Relaxed structures from a DFT study of interstitial H in amorphous In-Zn oxide (In:Zn = 1:3)

They can include metastable forms and reference structures, such as a clean host or a free molecule. Learned potentials proposed many of the starting structures, and made any amorphous part.

A periodic cell (HIn18O81Zn54, charge +1), relaxed in r2SCAN:
154
Lattice="12.3963 0 0 0 12.3963 0 0 0 12.3963" pbc="T T T"
In 10.024 6.851 0.038
O 2.943 4.53 0.077
Zn 5.542 2.072 0.179
O 1.761 7.254 0.17
O 11.107 8.71 0.222
O 10.456 2.134 0.31
O 1.621 1.531 0.432
Zn 7.362 4.425 0.397
Zn 5.216 11.356 0.406
O 9.161 5.047 0.638
Zn 3.349 8.228 0.771
Zn 7.216 8.868 0.96
Zn 0.588 5.879 1.129
O 1.239 10.283 1.058
O 4.77 6.773 1.169
Zn 12.253 2.049 1.293
Zn 8.74 2.192 1.254
O 4.757 0.698 1.401
O 5.807 3.76 1.381
Zn 12.216 11.539 1.396
O 8.759 7.92 1.536
O 6.639 10.602 1.475
O 12.075 3.916 1.844
In 3.957 4.824 1.786
Zn 2.855 0.947 1.86
In 8.532 11.267 1.859
Zn 10.563 8.808 2.131
O 11.431 6.693 2.159
O 10.508 10.82 2.288
O 8.081 0.759 2.378
In 10.245 4.75 2.451
O 2.002 5.513 2.568
O 12.127 0.616 2.688
O 3.345 8.614 2.662
Zn 6.111 0.591 2.82
O 8.608 3.458 2.796
Zn 1.994 10.02 2.874
In 5.256 7.752 3.024
O 2.309 2.351 3.225
Zn 1.066 3.895 3.208
O 2.375 11.915 3.308
O 6.661 6.061 3.387
In 6.494 3.974 3.468
O 6.894 8.821 3.566
In 8.375 7.301 3.677
O 4.413 4.381 3.761
Zn 10.805 11.993 3.882
In 2.372 7.031 3.955
O 10.097 8.531 4.009
O 0.947 8.623 4
O 6.551 2.025 4.148
Zn 8.552 2.004 4.126
In 1.056 0.995 4.303
O 9.946 5.776 4.275
In 11.663 7.105 4.306
O 5.666 11.773 4.311
Zn 3.675 2.85 4.558
Zn 3.775 11.649 4.663
O 0.053 2.979 4.761
O 4.251 7.248 4.819
Zn 6.809 10.312 4.782
O 10.015 1.014 4.904
O 8.66 10.94 4.899
O 0.899 5.98 5.157
Zn 5.881 6.139 5.407
O 11.903 10.979 5.35
O 4.002 1.175 5.496
Zn 5.924 0.87 5.651
O 7.792 6.838 5.72
In 10.178 9.743 5.727
O 3.045 10.199 5.692
Zn 10.812 2.587 5.777
O 9.019 3.397 5.87
O 6.236 4.246 5.93
Zn 1.015 4.123 5.952
Zn 8.984 5.302 5.967
In 1.053 9.538 5.957
Zn 8.726 0.073 6.121
O 11.689 8.126 6.29
O 1.186 0.757 6.36
O 2.881 3.568 6.441
O 6.084 9.802 6.625
In 4.084 8.691 6.661
Zn 4.648 4.296 6.874
O 7.288 1.021 6.952
Zn 7.452 2.998 6.965
Zn 0.663 6.631 7.109
O 5.269 7.067 7.134
Zn 12.246 11.966 7.134
O 2.11 7.96 7.24
In 7.219 8.121 7.221
In 2.956 1.417 7.27
O 9.206 8.861 7.427
O 10.068 11.67 7.381
O 0.372 4.754 7.702
O 11.073 2.424 7.764
O 9.664 5.738 7.825
Zn 10.544 7.483 7.882
O 1.059 10.482 7.963
Zn 5.693 10.921 8.249
O 4.246 0.024 8.316
Zn 10.864 4.281 8.285
Zn 2.311 4.34 8.458
Zn 10.283 0.826 8.558
Zn 9.131 10.489 8.559
O 4.305 4.716 8.695
O 4.21 9.671 8.841
Zn 2.785 11.074 8.799
Zn 0.288 2.173 8.864
O 7.182 3.641 8.861
Zn 5.044 6.541 8.949
O 12.194 7.362 8.944
Zn 1.363 8.617 8.924
O 2.214 2.388 8.97
O 12.119 0.245 9.115
O 7.007 7.156 9.055
O 7.392 10.359 9.373
In 8.335 5.612 9.596
H 10.705 8.932 9.831
O 10.597 9.901 9.838
Zn -0.001 10.852 9.765
O 9.034 0.696 10.025
Zn 5.465 3.859 10.013
O 9.812 4.043 10.083
Zn 4.272 0.658 10.218
In 8.287 2.594 10.248
O 1.74 5.024 10.155
Zn 0.113 6.016 10.212
Zn 7.75 8.545 10.273
O 2.457 12.158 10.528
O 4.241 7.132 10.588
O 9.259 7.324 10.551
Zn 4.699 9.081 10.629
O 1.2 9.544 10.602
O 0.17 2.603 10.811
Zn 7.533 11.76 10.791
O 4.415 2.492 10.959
O 6.67 5.145 11.075
Zn 0.768 0.676 11.167
In 2.26 3.064 11.228
O 5.778 12.304 11.186
Zn 2.795 6.116 11.328
Zn 11.092 3.741 11.636
Zn 10.167 0.55 11.668
O 6.427 8.497 11.662
Zn 5.738 6.654 11.847
Zn 10.408 10.244 11.787
Zn 2.315 10.765 11.848
O 11.728 5.607 11.883
O 11.763 11.82 11.855
O 7.488 2.438 12.127
O 8.92 11.383 12.148
Zn 0.591 8.725 12.299
O 3.981 9.882 12.264

A periodic cell (HIn18O81Zn54, charge +1), relaxed in HSE06:
154
Lattice="12.3963 0 0 0 12.3963 0 0 0 12.3963" pbc="T T T"
In 10.013 6.855 0.037
O 2.972 4.518 0.078
Zn 5.527 2.117 0.19
O 1.766 7.256 0.176
O 11.103 8.702 0.224
O 10.461 2.134 0.296
O 1.623 1.546 0.443
Zn 7.362 4.444 0.386
Zn 5.237 11.373 0.38
O 9.164 5.059 0.649
Zn 3.354 8.229 0.793
Zn 0.579 5.896 1.142
Zn 7.184 8.893 1.068
O 1.242 10.275 1.07
Zn 8.748 2.231 1.246
O 4.768 6.759 1.187
Zn 12.246 2.049 1.309
O 4.767 0.713 1.384
O 5.808 3.788 1.378
Zn 12.221 11.532 1.403
O 8.761 7.908 1.545
O 6.688 10.689 1.464
In 3.949 4.824 1.791
In 8.581 11.338 1.752
Zn 2.866 0.952 1.868
O 12.051 3.912 1.868
Zn 10.537 8.807 2.131
O 11.435 6.694 2.179
O 10.498 10.823 2.281
O 8.11 0.78 2.36
In 10.238 4.771 2.451
O 2.002 5.511 2.573
O 12.132 0.606 2.705
O 3.339 8.587 2.687
Zn 6.137 0.552 2.8
O 8.608 3.48 2.795
Zn 2.003 10.01 2.884
In 5.219 7.68 3.058
O 2.301 2.353 3.229
Zn 1.049 3.899 3.218
O 2.377 11.915 3.314
O 6.659 6.045 3.418
In 6.484 3.965 3.453
O 6.855 8.804 3.458
O 4.416 4.36 3.741
In 8.361 7.305 3.669
Zn 10.805 11.982 3.893
In 2.345 7.022 3.963
O 10.084 8.521 4.013
O 0.94 8.613 4.017
O 6.551 2.023 4.116
Zn 8.552 2.018 4.115
In 1.067 1.002 4.297
O 9.927 5.792 4.263
In 11.648 7.104 4.307
O 5.661 11.76 4.301
Zn 3.665 2.848 4.561
Zn 6.8 10.283 4.734
Zn 3.77 11.644 4.678
O 0.061 2.969 4.779
O 4.215 7.204 4.837
O 9.992 1.001 4.901
O 8.639 10.893 4.952
O 0.875 5.968 5.143
Zn 5.898 6.126 5.432
O 11.881 10.94 5.362
O 3.997 1.171 5.502
Zn 5.924 0.873 5.616
O 7.786 6.875 5.715
In 10.168 9.715 5.726
O 3.037 10.169 5.681
Zn 10.802 2.569 5.773
O 9.022 3.41 5.873
O 6.215 4.234 5.942
Zn 1.006 4.121 5.975
Zn 8.975 5.317 5.956
In 1.047 9.526 5.96
Zn 8.722 0.048 6.13
O 1.192 0.728 6.34
O 11.683 8.102 6.289
O 2.877 3.554 6.437
O 6.066 9.779 6.601
In 4.073 8.675 6.655
O 7.28 1.024 6.926
Zn 4.631 4.292 6.891
Zn 7.454 2.992 6.963
Zn 0.65 6.636 7.094
O 5.269 7.078 7.137
Zn 12.241 11.954 7.13
O 2.101 7.959 7.235
In 7.214 8.134 7.23
In 2.941 1.408 7.259
O 9.206 8.849 7.422
O 10.075 11.682 7.397
O 0.375 4.772 7.718
O 11.085 2.434 7.763
O 9.642 5.736 7.825
Zn 10.534 7.471 7.885
O 1.064 10.476 7.959
Zn 5.687 10.9 8.237
O 4.224 0.024 8.301
Zn 10.844 4.282 8.274
Zn 2.309 4.335 8.477
Zn 10.291 0.837 8.553
Zn 9.164 10.463 8.556
O 4.301 4.73 8.705
Zn 2.795 11.066 8.804
Zn 0.293 2.17 8.875
O 7.187 3.643 8.871
Zn 1.337 8.615 8.916
O 4.219 9.665 8.85
O 2.22 2.384 8.957
Zn 5.046 6.552 8.955
O 12.174 7.369 8.963
O 12.125 0.255 9.116
O 7.009 7.17 9.054
O 7.413 10.344 9.352
In 8.326 5.624 9.597
H 10.807 8.934 9.796
O 10.645 9.89 9.82
Zn 0.031 10.871 9.763
O 9.034 0.744 10.012
Zn 5.466 3.866 10.012
O 9.806 4.059 10.088
Zn 4.268 0.66 10.206
O 1.748 5.027 10.176
Zn 0.123 6.017 10.224
In 8.29 2.623 10.26
Zn 7.734 8.542 10.305
O 2.453 12.149 10.537
O 4.252 7.141 10.602
O 9.239 7.308 10.567
O 1.205 9.54 10.604
Zn 4.707 9.086 10.653
Zn 7.545 11.774 10.738
O 0.192 2.613 10.817
O 4.409 2.493 10.955
O 6.67 5.163 11.071
O 5.775 12.261 11.127
Zn 0.788 0.688 11.185
In 2.263 3.075 11.237
Zn 2.81 6.116 11.346
Zn 10.198 0.562 11.626
Zn 11.096 3.751 11.637
O 6.446 8.513 11.724
Zn 10.448 10.238 11.757
Zn 2.319 10.745 11.849
O 11.72 5.619 11.893
Zn 5.746 6.679 11.86
O 11.782 11.826 11.859
O 7.484 2.458 12.122
O 8.956 11.389 12.076
Zn 0.592 8.725 12.307
O 3.986 9.884 12.286

A periodic cell (HIn18O81Zn54, charge +1), relaxed in r2SCAN:
154
Lattice="12.3963 0 0 0 12.3963 0 0 0 12.3963" pbc="T T T"
In 10.08 6.812 0.046
O 2.838 4.495 0.136
Zn 5.527 2.109 0.211
O 1.746 7.218 0.206
O 11.112 8.69 0.222
O 10.445 2.077 0.266
O 1.578 1.471 0.402
Zn 7.337 4.457 0.38
Zn 5.175 11.36 0.38
O 9.144 5.037 0.663
Zn 3.31 8.224 0.797
O 1.222 10.259 1.043
Zn 0.576 5.786 1.092
Zn 7.181 8.884 1.06
Zn 8.742 2.265 1.184
O 4.721 6.731 1.161
Zn 12.236 2.018 1.274
O 4.724 0.7 1.366
O 5.802 3.778 1.387
Zn 12.178 11.512 1.396
O 8.761 7.919 1.529
O 6.632 10.673 1.459
In 8.576 11.263 1.682
Zn 2.815 0.927 1.832
In 3.918 4.785 1.804
O 12.052 3.876 1.86
O 11.415 6.641 2.131
Zn 10.541 8.832 2.113
O 8.067 0.739 2.217
O 10.481 10.83 2.307
In 10.243 4.75 2.488
O 1.973 5.482 2.599
O 12.09 0.602 2.704
O 3.358 8.603 2.683
Zn 6.094 0.485 2.754
O 8.639 3.419 2.839
Zn 1.998 10.018 2.862
In 5.251 7.686 3.002
O 2.277 2.347 3.201
Zn 1.016 3.893 3.26
O 2.377 11.917 3.287
O 6.689 6.049 3.398
In 6.513 3.951 3.473
O 6.874 8.826 3.485
In 8.393 7.322 3.66
O 4.43 4.353 3.764
Zn 8.52 1.757 3.9
In 2.339 7.02 3.944
Zn 10.773 11.958 3.934
O 0.946 8.634 3.961
O 10.11 8.556 4.012
O 6.571 1.967 4.053
In 1.033 0.993 4.285
O 9.949 5.807 4.312
In 11.671 7.142 4.311
O 5.687 11.758 4.315
Zn 3.634 2.842 4.522
Zn 3.787 11.659 4.63
O 0.077 3.022 4.835
O 4.25 7.163 4.784
Zn 6.852 10.3 4.758
O 9.972 1.081 4.895
O 8.685 10.924 4.995
O 0.878 6.029 5.205
Zn 5.979 6.142 5.411
O 11.886 11.003 5.353
O 4.038 1.194 5.467
Zn 5.967 0.899 5.612
O 3.049 10.159 5.587
O 7.806 6.96 5.718
Zn 10.8 2.615 5.786
In 10.203 9.683 5.818
O 6.305 4.229 5.867
In 1.058 9.552 5.95
Zn 0.947 4.235 6.061
Zn 9.139 5.613 6.141
Zn 8.755 0.083 6.179
O 1.233 0.74 6.325
O 11.775 8.209 6.298
O 2.867 3.61 6.444
O 9.324 3.726 6.444
In 4.109 8.617 6.449
O 6.01 9.798 6.604
Zn 4.687 4.294 6.788
O 7.339 1.145 6.888
Zn 7.553 3.09 6.954
O 5.306 7.067 7.105
Zn 12.261 12.006 7.113
In 2.983 1.447 7.221
Zn 0.514 6.805 7.198
O 2.195 7.92 7.269
In 7.213 8.181 7.282
O 10.111 11.725 7.4
O 9.161 8.901 7.486
O 11.184 2.367 7.78
O 0.277 4.908 7.83
O 1.161 10.532 7.892
O 9.678 5.999 8.049
Zn 10.594 4.227 8.126
Zn 5.613 10.881 8.24
O 4.284 0.047 8.298
Zn 2.402 4.314 8.418
Zn 10.381 0.818 8.637
O 4.369 4.724 8.619
Zn 9.152 10.55 8.605
Zn 10.27 7.815 8.81
Zn 2.74 11.274 8.773
Zn 0.351 2.174 8.854
O 2.269 2.355 8.948
O 7.134 3.656 8.87
Zn 5.011 6.564 8.928
O 4.07 9.675 8.944
Zn 2.232 8.729 8.994
O 6.943 7.194 9.11
O 12.204 0.173 9.171
O 12.187 7.329 9.176
O 7.329 10.331 9.323
Zn 12.343 10.608 9.502
In 8.248 5.589 9.623
H 0.121 8.051 9.745
O 10.611 9.764 9.657
O 9.022 0.661 10.007
Zn 5.432 3.857 9.998
Zn 0.102 5.584 10.007
O 9.732 3.987 10.065
O 1.869 4.923 10.137
Zn 4.285 0.675 10.225
In 8.23 2.536 10.206
Zn 7.695 8.573 10.329
O 1.227 9.398 10.509
O 2.48 12.164 10.548
O 4.152 7.172 10.551
O 9.205 7.321 10.586
Zn 4.726 9.117 10.708
Zn 7.516 11.714 10.749
O 0.173 2.591 10.783
O 4.41 2.5 10.977
Zn 0.689 0.59 11.085
O 6.599 5.165 11.086
O 5.766 12.248 11.143
In 2.249 2.999 11.256
Zn 2.756 6.089 11.362
Zn 10.475 10.118 11.525
Zn 10.162 0.462 11.647
Zn 11.04 3.675 11.583
O 6.391 8.506 11.738
O 11.73 5.525 11.788
Zn 5.668 6.671 11.835
Zn 2.253 10.748 11.819
O 11.741 11.758 11.883
O 8.942 11.237 12.012
O 7.449 2.462 12.1
Zn 0.593 8.691 12.302
O 3.927 9.888 12.304

A periodic cell (HIn18O81Zn54, charge +1), relaxed in HSE06:
154
Lattice="12.3963 0 0 0 12.3963 0 0 0 12.3963" pbc="T T T"
In 10.061 6.822 0.046
O 2.909 4.471 0.124
Zn 5.514 2.147 0.219
O 1.75 7.214 0.209
O 11.105 8.68 0.219
O 10.448 2.08 0.258
O 1.583 1.488 0.409
Zn 7.338 4.472 0.372
Zn 5.195 11.37 0.371
O 9.14 5.062 0.681
Zn 3.312 8.219 0.816
O 1.222 10.245 1.049
Zn 0.557 5.814 1.112
Zn 7.158 8.904 1.127
Zn 8.748 2.287 1.179
O 4.728 6.723 1.176
Zn 12.232 2.02 1.284
O 4.736 0.711 1.354
O 5.811 3.798 1.39
Zn 12.183 11.502 1.396
O 8.759 7.919 1.542
O 6.669 10.728 1.468
In 8.608 11.307 1.627
Zn 2.826 0.932 1.835
In 3.922 4.786 1.809
O 12.029 3.878 1.875
Zn 10.524 8.83 2.115
O 8.094 0.752 2.205
O 11.415 6.651 2.155
O 10.472 10.829 2.302
In 10.236 4.769 2.489
O 1.977 5.479 2.591
Zn 6.115 0.46 2.739
O 12.103 0.592 2.713
O 3.356 8.576 2.703
O 8.642 3.437 2.834
Zn 2.007 10.01 2.867
In 5.226 7.628 3.029
O 2.275 2.349 3.203
Zn 1.006 3.892 3.255
O 2.381 11.917 3.288
O 6.692 6.037 3.424
O 6.836 8.803 3.429
In 6.507 3.945 3.463
O 4.437 4.338 3.746
In 8.384 7.324 3.658
Zn 8.525 1.771 3.884
In 2.314 7.013 3.937
Zn 10.789 11.954 3.937
O 6.574 1.969 4.027
O 10.098 8.547 4.02
O 0.941 8.626 3.97
In 1.049 1.001 4.276
O 9.937 5.82 4.302
In 11.661 7.146 4.314
O 5.682 11.751 4.306
Zn 3.626 2.845 4.528
Zn 3.781 11.657 4.644
Zn 6.837 10.284 4.731
O 0.082 3.013 4.84
O 4.216 7.123 4.791
O 9.963 1.071 4.887
O 8.662 10.883 5.032
O 0.862 6.022 5.18
Zn 6.004 6.127 5.43
O 11.868 10.972 5.364
O 4.034 1.19 5.472
Zn 5.965 0.908 5.585
O 3.04 10.132 5.574
O 7.807 6.983 5.718
Zn 10.799 2.599 5.786
In 10.195 9.662 5.815
O 6.285 4.216 5.88
In 1.053 9.541 5.951
Zn 0.954 4.231 6.057
Zn 9.142 5.623 6.137
Zn 8.755 0.066 6.174
O 1.238 0.722 6.303
O 11.776 8.199 6.29
O 2.873 3.596 6.427
O 9.328 3.733 6.442
In 4.098 8.59 6.416
O 5.985 9.773 6.597
Zn 4.671 4.298 6.81
O 7.34 1.148 6.858
Zn 7.555 3.088 6.954
O 5.305 7.072 7.1
Zn 12.264 11.996 7.106
In 2.97 1.449 7.209
Zn 0.521 6.8 7.188
O 2.197 7.923 7.257
In 7.208 8.191 7.282
O 10.11 11.732 7.407
O 9.163 8.885 7.48
O 11.188 2.374 7.783
O 0.324 4.909 7.827
O 1.164 10.524 7.889
Zn 10.574 4.219 8.125
O 9.672 5.992 8.053
Zn 5.586 10.858 8.237
O 4.259 0.052 8.284
Zn 2.381 4.317 8.436
Zn 10.383 0.82 8.631
O 4.351 4.738 8.633
Zn 9.166 10.53 8.592
Zn 10.27 7.807 8.816
Zn 2.733 11.285 8.788
Zn 0.349 2.169 8.866
O 2.268 2.356 8.931
O 7.143 3.66 8.882
Zn 5.012 6.573 8.928
Zn 2.235 8.747 8.977
O 4.059 9.687 8.979
O 6.947 7.201 9.099
O 12.205 0.175 9.168
O 12.193 7.333 9.175
O 7.338 10.319 9.303
Zn 12.346 10.612 9.5
In 8.245 5.599 9.62
H 0.121 8.065 9.728
O 10.618 9.759 9.658
O 9.018 0.701 10.002
Zn 5.431 3.865 9.996
Zn 0.121 5.621 10.046
O 9.729 4.003 10.073
Zn 4.287 0.671 10.217
In 8.237 2.564 10.222
O 1.865 4.919 10.171
Zn 7.68 8.571 10.339
O 1.221 9.393 10.506
O 4.167 7.175 10.566
O 9.197 7.314 10.588
O 2.474 12.162 10.563
Zn 4.727 9.121 10.738
Zn 7.525 11.725 10.707
O 0.189 2.595 10.792
O 4.411 2.494 10.967
Zn 0.701 0.597 11.097
O 6.608 5.182 11.08
O 5.759 12.195 11.099
In 2.255 3.003 11.264
Zn 2.78 6.08 11.382
Zn 10.488 10.119 11.524
Zn 10.178 0.473 11.621
Zn 11.049 3.682 11.585
O 11.716 5.539 11.808
Zn 5.678 6.689 11.842
O 6.407 8.519 11.774
Zn 2.258 10.723 11.815
O 11.748 11.764 11.884
O 8.956 11.251 11.977
O 7.448 2.479 12.098
Zn 0.59 8.685 12.302
O 3.93 9.888 12.331

A periodic cell (HIn18O81Zn54, charge +1), relaxed in r2SCAN:
154
Lattice="12.3963 0 0 0 12.3963 0 0 0 12.3963" pbc="T T T"
O 2.914 4.48 0.134
Zn 5.53 2.128 0.194
O 10.438 2.065 0.223
In 10.131 6.793 0.177
O 1.75 7.235 0.169
O 11.111 8.708 0.27
Zn 5.186 11.34 0.338
O 1.582 1.467 0.38
Zn 7.413 4.444 0.624
O 9.261 4.964 0.744
Zn 3.26 8.268 0.843
Zn 0.606 5.832 1.133
Zn 7.17 8.889 1.054
O 1.216 10.259 1.067
Zn 12.232 1.991 1.246
Zn 8.778 2.265 1.194
O 4.709 0.703 1.327
O 4.672 6.765 1.252
O 5.792 3.781 1.44
Zn 12.144 11.488 1.356
O 6.606 10.674 1.472
O 8.73 7.903 1.557
In 8.538 11.297 1.636
Zn 2.803 0.893 1.814
O 12.076 3.848 1.825
In 3.922 4.794 1.85
Zn 10.49 8.894 2.125
O 8.02 0.764 2.186
O 11.432 6.62 2.167
O 10.432 10.873 2.288
In 10.302 4.685 2.568
O 1.984 5.497 2.615
Zn 6.046 0.491 2.74
O 12.074 0.585 2.666
O 3.32 8.627 2.729
O 8.619 3.418 2.873
Zn 1.945 10.026 2.893
In 5.212 7.731 3.084
O 2.261 2.305 3.176
Zn 1.047 3.86 3.199
O 2.364 11.911 3.294
O 6.648 6.054 3.434
O 6.872 8.832 3.496
In 6.484 3.961 3.559
In 8.366 7.306 3.668
O 4.391 4.317 3.82
Zn 8.462 1.74 3.894
Zn 10.735 12.01 3.905
In 2.331 7.032 4.002
O 0.91 8.632 3.993
O 10.081 8.563 3.995
O 6.523 1.958 4.068
In 0.998 0.958 4.274
O 9.94 5.81 4.321
In 11.646 7.163 4.314
O 5.668 11.758 4.293
Zn 3.62 2.742 4.494
Zn 3.773 11.63 4.647
O -0.001 2.976 4.73
Zn 6.841 10.315 4.749
O 9.931 1.108 4.887
O 4.224 7.185 4.86
O 8.663 10.998 4.948
O 0.836 6.006 5.176
O 11.876 11.035 5.319
O 4.02 1.132 5.488
Zn 5.965 6.195 5.477
Zn 5.948 0.869 5.625
O 3.026 10.183 5.646
O 7.81 6.964 5.742
In 10.178 9.753 5.742
Zn 10.762 2.623 5.788
Zn 0.955 4.132 5.925
O 6.294 4.261 5.899
In 1.031 9.553 5.965
Zn 9.153 5.622 6.138
Zn 8.726 0.12 6.187
O 1.185 0.742 6.325
O 2.823 3.515 6.349
O 11.697 8.226 6.334
O 9.3 3.748 6.494
Zn 4.562 4.28 6.605
In 4.066 8.688 6.639
O 6.039 9.841 6.586
O 7.305 1.18 6.912
Zn 7.53 3.121 6.983
Zn 0.561 6.665 7.127
Zn 12.229 12 7.135
In 2.944 1.386 7.238
O 5.324 7.131 7.152
O 2.128 7.949 7.199
In 7.222 8.23 7.283
O 9.175 8.945 7.408
O 10.089 11.759 7.393
O 0.382 4.734 7.691
O 11.18 2.36 7.754
O 1.068 10.5 7.934
O 9.888 6.065 7.965
Zn 10.771 4.264 8.09
Zn 5.636 10.91 8.23
O 4.246 0.017 8.306
Zn 2.292 4.336 8.399
Zn 10.647 7.944 8.367
O 4.301 4.706 8.485
Zn 10.339 0.858 8.631
Zn 9.169 10.542 8.586
Zn 0.344 2.192 8.845
O 4.159 9.655 8.845
Zn 2.746 11.088 8.82
O 2.27 2.379 8.947
Zn 5.091 6.479 8.925
Zn 1.518 8.594 8.937
O 7.103 3.744 8.972
O 0.001 7.324 8.976
O 7.041 7.139 9.079
O 12.164 0.217 9.175
O 7.357 10.321 9.303
In 8.484 5.674 9.491
Zn 5.273 3.541 9.632
O 10.612 9.725 9.615
Zn 12.295 10.705 9.64
O 8.986 0.731 10.011
O 9.803 4.039 10.021
Zn 4.251 0.617 10.226
O 1.824 4.955 10.158
Zn 0.173 5.926 10.19
In 8.28 2.636 10.279
Zn 7.708 8.567 10.331
O 2.475 12.158 10.531
O 4.253 7.07 10.559
Zn 4.631 9.073 10.629
O 1.239 9.551 10.584
Zn 7.513 11.735 10.695
O 0.168 2.594 10.784
O 9.103 7.259 10.811
O 4.406 2.483 10.935
Zn 0.699 0.604 11.079
O 5.789 12.302 11.149
In 2.228 3.03 11.246
Zn 2.802 6.075 11.369
O 7.049 5.605 11.461
Zn 10.396 10.017 11.485
Zn 10.172 0.435 11.606
Zn 11.093 3.711 11.595
H 7.748 6.296 11.567
O 6.369 8.601 11.714
O 11.738 11.724 11.829
O 11.769 5.554 11.862
Zn 2.261 10.785 11.858
Zn 5.598 6.798 11.963
O 8.931 11.221 11.97
O 7.443 2.557 12.133
Zn 0.579 8.717 12.248
O 3.927 9.869 12.272

A periodic cell (HIn18O81Zn54, charge +1), relaxed in HSE06:
154
Lattice="12.3963 0 0 0 12.3963 0 0 0 12.3963" pbc="T T T"
O 2.962 4.461 0.131
O 10.443 2.075 0.213
Zn 5.51 2.177 0.211
In 10.12 6.802 0.178
O 1.756 7.233 0.171
O 11.107 8.701 0.267
Zn 5.208 11.346 0.32
O 1.586 1.482 0.388
Zn 7.407 4.471 0.617
O 9.257 4.986 0.754
Zn 3.262 8.265 0.864
Zn 0.592 5.858 1.145
Zn 7.144 8.92 1.144
O 1.219 10.247 1.077
Zn 8.783 2.296 1.183
O 4.722 0.714 1.311
Zn 12.228 1.994 1.259
O 4.674 6.758 1.27
O 5.791 3.809 1.443
Zn 12.152 11.481 1.361
O 6.649 10.75 1.48
O 8.732 7.906 1.572
In 8.581 11.346 1.574
Zn 2.818 0.901 1.818
O 12.051 3.849 1.846
In 3.915 4.8 1.857
Zn 10.473 8.891 2.126
O 8.058 0.781 2.171
O 11.428 6.628 2.178
O 10.429 10.869 2.283
In 10.291 4.706 2.563
O 1.983 5.499 2.616
Zn 6.077 0.448 2.716
O 12.085 0.577 2.679
O 3.316 8.601 2.751
O 8.617 3.442 2.865
Zn 1.956 10.018 2.903
In 5.183 7.676 3.117
O 2.257 2.31 3.177
Zn 1.033 3.863 3.202
O 2.367 11.913 3.298
O 6.832 8.814 3.427
O 6.649 6.044 3.458
In 6.47 3.955 3.553
In 8.357 7.31 3.663
O 4.391 4.308 3.804
Zn 8.468 1.759 3.873
Zn 10.747 12 3.91
O 6.525 1.957 4.031
In 2.311 7.024 4.01
O 0.906 8.62 4.006
O 10.073 8.551 4.001
In 1.014 0.967 4.266
O 9.931 5.822 4.308
In 11.638 7.163 4.316
O 5.662 11.75 4.285
Zn 3.61 2.746 4.499
O 0.013 2.968 4.745
Zn 6.828 10.297 4.723
Zn 3.768 11.626 4.663
O 9.92 1.098 4.876
O 4.194 7.15 4.877
O 8.648 10.959 4.971
O 0.818 5.996 5.163
O 11.857 11.001 5.33
O 4.016 1.133 5.493
Zn 5.988 6.186 5.494
Zn 5.947 0.88 5.589
O 3.019 10.156 5.639
O 7.811 6.99 5.736
In 10.169 9.731 5.735
Zn 10.761 2.604 5.784
Zn 0.96 4.129 5.942
O 6.277 4.251 5.901
In 1.027 9.539 5.968
Zn 9.155 5.633 6.127
Zn 8.726 0.101 6.177
O 1.191 0.717 6.304
O 2.83 3.506 6.344
O 11.696 8.212 6.329
O 9.308 3.757 6.488
Zn 4.554 4.291 6.631
In 4.058 8.671 6.634
O 6.026 9.817 6.578
O 7.306 1.183 6.876
Zn 7.537 3.119 6.977
Zn 0.558 6.661 7.122
Zn 12.226 11.989 7.127
In 2.932 1.379 7.226
O 5.327 7.134 7.153
O 2.125 7.946 7.192
In 7.222 8.238 7.287
O 9.177 8.934 7.399
O 10.086 11.768 7.4
O 0.391 4.737 7.702
O 11.186 2.365 7.751
O 1.066 10.49 7.929
O 9.878 6.065 7.963
Zn 10.757 4.261 8.076
Zn 5.62 10.889 8.23
O 4.221 0.012 8.292
Zn 2.291 4.326 8.422
Zn 10.654 7.941 8.359
O 4.298 4.715 8.504
Zn 10.338 0.863 8.622
Zn 9.186 10.522 8.576
Zn 2.746 11.084 8.825
Zn 0.344 2.184 8.854
O 2.272 2.369 8.931
Zn 5.095 6.49 8.931
Zn 1.501 8.59 8.929
O 4.154 9.645 8.856
O 7.107 3.739 8.98
O 0.002 7.314 8.979
O 7.05 7.145 9.073
O 12.162 0.22 9.175
O 7.368 10.308 9.286
In 8.493 5.692 9.49
Zn 5.275 3.543 9.635
O 10.624 9.722 9.614
Zn 12.302 10.709 9.635
O 8.984 0.774 10.005
O 9.795 4.056 10.023
Zn 4.243 0.611 10.217
O 1.832 4.948 10.183
Zn 0.186 5.921 10.199
In 8.282 2.665 10.292
Zn 7.684 8.566 10.354
O 2.468 12.149 10.54
O 4.269 7.074 10.577
Zn 4.628 9.076 10.649
O 1.235 9.547 10.584
Zn 7.527 11.746 10.654
O 0.186 2.601 10.789
O 9.085 7.25 10.826
O 4.402 2.474 10.93
Zn 0.714 0.609 11.087
O 5.776 12.236 11.088
In 2.232 3.032 11.261
Zn 2.822 6.066 11.387
O 7.046 5.622 11.457
H 7.75 6.306 11.546
Zn 10.418 10.023 11.482
Zn 10.194 0.454 11.576
Zn 11.1 3.721 11.593
O 6.383 8.621 11.769
O 11.747 11.735 11.836
O 11.759 5.569 11.868
Zn 2.265 10.761 11.855
O 8.952 11.239 11.93
Zn 5.612 6.823 11.986
O 7.437 2.581 12.131
Zn 0.58 8.715 12.254
O 3.93 9.867 12.293
